Relaxed structures: R-3m Bi2Te2Se(0001) on Pnma Cd2GeAs4(100)

6 cells of Bi2Te2Se(0001) on 1 of Cd2GeAs4(100), with [10-10] along [010]; the film is strained by −0.6% and −1.5% in the plane and +2.1% along its normal. The learned potential PET-MAD placed the film on the substrate, for up to three pairs of terminations. DFT then relaxed up to 6 Å on each side of the interface, with the rest of the substrate held and the rest of the film rigid, and the same atoms of each slab alone.

The interface (56 As, 36 Bi, 28 Cd, 14 Ge, 18 Se and 36 Te atoms), relaxed in r2SCAN+rVV10:
188
Lattice="7.4164 0 0 0 12.7301 0 0 0 69.12" pbc="T T F"
As 1.854 12.379 7.377
Ge 5.564 5.443 7.55
As 1.857 5.374 7.663
As 3.788 8.623 7.986
As 7.34 8.62 7.983
Cd 0.331 1.641 8.278
Cd 3.379 1.635 8.283
As 3.714 4.215 8.743
As 7.415 4.215 8.743
Ge 1.857 7.505 8.95
Cd 0.101 11.1 9.018
Cd 3.604 11.102 9.02
As 5.566 0.368 9.156
As 5.563 7.472 9.171
As 1.854 0.993 11.236
Cd 0.178 4.727 11.324
Cd 3.529 4.726 11.325
As 1.855 6.883 11.338
Ge 5.564 1.029 11.46
As 3.794 10.509 11.689
As 7.333 10.507 11.69
As 0.098 2.228 12.351
As 3.61 2.228 12.351
Ge 1.854 11.678 12.602
As 5.562 5.852 12.701
Cd 3.898 8.021 12.692
Cd 7.226 8.021 12.692
As 5.562 11.749 12.854
As 1.854 5.384 14.813
Cd 0.19 1.656 14.975
Cd 3.518 1.656 14.975
As 1.854 12.217 14.966
Ge 5.562 5.313 15.065
As 3.806 8.593 15.316
As 7.318 8.593 15.316
As 0.098 4.137 15.966
As 3.61 4.137 15.966
Ge 1.854 7.417 16.217
As 5.562 0.513 16.316
Cd 3.898 11.075 16.307
Cd 7.226 11.075 16.307
As 5.562 7.346 16.47
As 1.854 0.981 18.428
Cd 0.19 4.71 18.59
Cd 3.518 4.71 18.59
As 1.854 6.878 18.581
Ge 5.562 1.052 18.68
As 3.806 10.502 18.931
As 7.318 10.502 18.931
As 0.098 2.228 19.581
As 3.61 2.228 19.581
Ge 1.854 11.678 19.832
As 5.562 5.852 19.931
Cd 3.898 8.021 19.922
Cd 7.226 8.021 19.922
As 5.562 11.749 20.085
As 1.854 5.384 22.043
Cd 0.19 1.656 22.205
Cd 3.518 1.656 22.205
As 1.854 12.217 22.196
Ge 5.562 5.313 22.295
As 3.806 8.593 22.546
As 7.318 8.593 22.546
As 0.098 4.137 23.197
As 3.61 4.137 23.197
Ge 1.854 7.417 23.447
As 5.562 0.513 23.547
Cd 3.898 11.075 23.538
Cd 7.226 11.075 23.538
As 5.562 7.346 23.7
As 1.854 0.981 25.658
Cd 0.19 4.71 25.82
Cd 3.518 4.71 25.82
As 1.854 6.878 25.811
Ge 5.562 1.052 25.911
As 3.806 10.502 26.161
As 7.318 10.502 26.161
As 0.097 2.219 26.807
As 3.612 2.22 26.809
Cd 3.936 8.004 27.087
Cd 7.186 8.005 27.085
Ge 1.855 11.686 27.053
As 5.564 5.801 27.165
As 5.562 11.743 27.311
As 1.867 5.014 29.276
Cd 0.075 1.649 29.436
Cd 3.642 1.648 29.441
As 1.863 12.317 29.381
Ge 5.575 5.119 29.505
As 3.804 8.45 29.741
As 7.368 8.467 29.734
Ge 1.87 7.167 30.512
As 0.065 4.018 30.593
As 3.664 4.023 30.6
Cd 3.769 10.898 30.637
Cd 7.41 10.898 30.704
As 5.582 0.086 30.768
As 5.596 7.21 30.846
Te 1.819 7.07 33.328
Te 5.527 0.807 33.407
Te 1.826 11.344 33.359
Te 1.837 2.903 33.499
Te 5.517 4.992 33.547
Te 5.517 9.292 33.514
Bi 0.617 0.788 35.223
Bi 0.611 9.224 35.233
Bi 4.249 2.925 35.313
Bi 0.561 5.001 35.272
Bi 4.277 7.119 35.27
Bi 4.348 11.395 35.298
Se 6.809 2.873 37.099
Se 3.071 5 37.14
Se 6.72 7.166 37.105
Se 3.04 9.312 37.108
Se 6.733 11.333 37.073
Se 2.978 0.761 37.16
Bi 5.505 0.771 39.011
Bi 1.797 2.893 39.011
Bi 5.505 5.015 39.011
Bi 1.797 7.136 39.011
Bi 5.505 9.258 39.011
Bi 1.797 11.38 39.011
Te 0.553 0.771 40.793
Te 4.261 2.892 40.793
Te 0.553 5.014 40.793
Te 4.261 7.136 40.793
Te 0.553 9.258 40.793
Te 4.261 11.379 40.793
Te 3.051 0.77 44.02
Te 6.759 2.892 44.02
Te 3.051 5.014 44.02
Te 6.759 7.135 44.02
Te 3.051 9.257 44.02
Te 6.759 11.379 44.02
Bi 5.516 0.77 45.803
Bi 1.808 2.891 45.803
Bi 5.516 5.013 45.803
Bi 1.808 7.135 45.803
Bi 5.516 9.256 45.803
Bi 1.808 11.378 45.803
Se 0.565 0.77 47.673
Se 4.274 2.892 47.673
Se 0.565 5.014 47.673
Se 4.274 7.135 47.673
Se 0.565 9.257 47.673
Se 4.274 11.379 47.673
Bi 3.033 0.771 49.543
Bi 6.741 2.893 49.543
Bi 3.033 5.015 49.543
Bi 6.741 7.136 49.543
Bi 3.033 9.258 49.543
Bi 6.741 11.38 49.543
Te 5.497 0.771 51.325
Te 1.789 2.892 51.325
Te 5.497 5.014 51.325
Te 1.789 7.136 51.325
Te 5.497 9.258 51.325
Te 1.789 11.379 51.325
Te 0.578 0.77 54.553
Te 4.287 2.892 54.553
Te 0.578 5.014 54.553
Te 4.287 7.135 54.553
Te 0.578 9.257 54.553
Te 4.287 11.379 54.553
Bi 3.044 0.77 56.335
Bi 6.752 2.891 56.335
Bi 3.044 5.013 56.335
Bi 6.752 7.135 56.335
Bi 3.044 9.256 56.335
Bi 6.752 11.378 56.335
Se 5.507 0.772 58.192
Se 1.799 2.894 58.192
Se 5.507 5.016 58.192
Se 1.799 7.137 58.192
Se 5.507 9.259 58.192
Se 1.799 11.381 58.192
Bi 0.555 0.774 60.063
Bi 4.263 2.896 60.063
Bi 0.555 5.018 60.063
Bi 4.263 7.139 60.063
Bi 0.555 9.261 60.063
Bi 4.263 11.383 60.063
Te 3.02 0.775 61.841
Te 6.729 2.896 61.841
Te 3.02 5.018 61.841
Te 6.729 7.14 61.841
Te 3.02 9.262 61.841
Te 6.729 11.383 61.841

The strained slab of R-3m Bi2Te2Se(0001) alone (36 Bi, 18 Se and 36 Te atoms), relaxed in r2SCAN+rVV10:
90
Lattice="7.4164 0 0 0 12.7301 0 0 0 43.2" pbc="T T F"
Te 5.536 0.741 7.435
Te 1.828 2.863 7.435
Te 5.535 4.985 7.434
Te 1.829 7.107 7.434
Te 5.536 9.227 7.435
Te 1.828 11.349 7.435
Bi 0.591 0.741 9.2
Bi 4.299 2.863 9.2
Bi 0.591 4.985 9.199
Bi 4.299 7.106 9.2
Bi 0.591 9.228 9.2
Bi 4.299 11.349 9.2
Se 3.053 0.741 11.069
Se 6.762 2.864 11.069
Se 3.052 4.984 11.069
Se 6.761 7.106 11.069
Se 3.053 9.228 11.069
Se 6.761 11.35 11.069
Bi 5.517 0.742 12.936
Bi 1.809 2.863 12.936
Bi 5.517 4.985 12.936
Bi 1.809 7.107 12.936
Bi 5.517 9.228 12.936
Bi 1.809 11.35 12.936
Te 0.565 0.741 14.718
Te 4.273 2.863 14.718
Te 0.565 4.984 14.718
Te 4.273 7.106 14.718
Te 0.565 9.228 14.718
Te 4.273 11.349 14.718
Te 3.063 0.741 17.945
Te 6.771 2.862 17.945
Te 3.063 4.984 17.945
Te 6.771 7.106 17.945
Te 3.063 9.227 17.945
Te 6.771 11.349 17.945
Bi 5.529 0.74 19.728
Bi 1.82 2.862 19.728
Bi 5.529 4.983 19.728
Bi 1.82 7.105 19.728
Bi 5.529 9.226 19.728
Bi 1.82 11.348 19.728
Se 0.578 0.74 21.598
Se 4.286 2.862 21.598
Se 0.578 4.984 21.598
Se 4.286 7.106 21.598
Se 0.578 9.227 21.598
Se 4.286 11.349 21.598
Bi 3.045 0.742 23.468
Bi 6.753 2.863 23.468
Bi 3.045 4.985 23.468
Bi 6.753 7.107 23.468
Bi 3.045 9.228 23.468
Bi 6.753 11.35 23.468
Te 5.509 0.741 25.25
Te 1.801 2.863 25.25
Te 5.509 4.984 25.25
Te 1.801 7.106 25.25
Te 5.509 9.228 25.25
Te 1.801 11.349 25.25
Te 0.591 0.741 28.477
Te 4.299 2.862 28.477
Te 0.591 4.984 28.477
Te 4.299 7.106 28.477
Te 0.591 9.227 28.477
Te 4.299 11.349 28.477
Bi 3.056 0.74 30.26
Bi 6.765 2.862 30.26
Bi 3.056 4.983 30.26
Bi 6.765 7.105 30.26
Bi 3.056 9.226 30.26
Bi 6.765 11.348 30.26
Se 5.519 0.742 32.116
Se 1.811 2.864 32.116
Se 5.519 4.986 32.116
Se 1.811 7.108 32.116
Se 5.519 9.229 32.116
Se 1.811 11.351 32.116
Bi 0.567 0.744 33.987
Bi 4.275 2.866 33.987
Bi 0.567 4.988 33.987
Bi 4.275 7.11 33.987
Bi 0.567 9.231 33.987
Bi 4.275 11.353 33.987
Te 3.033 0.745 35.766
Te 6.741 2.867 35.766
Te 3.033 4.988 35.766
Te 6.741 7.11 35.766
Te 3.033 9.232 35.766
Te 6.741 11.353 35.766
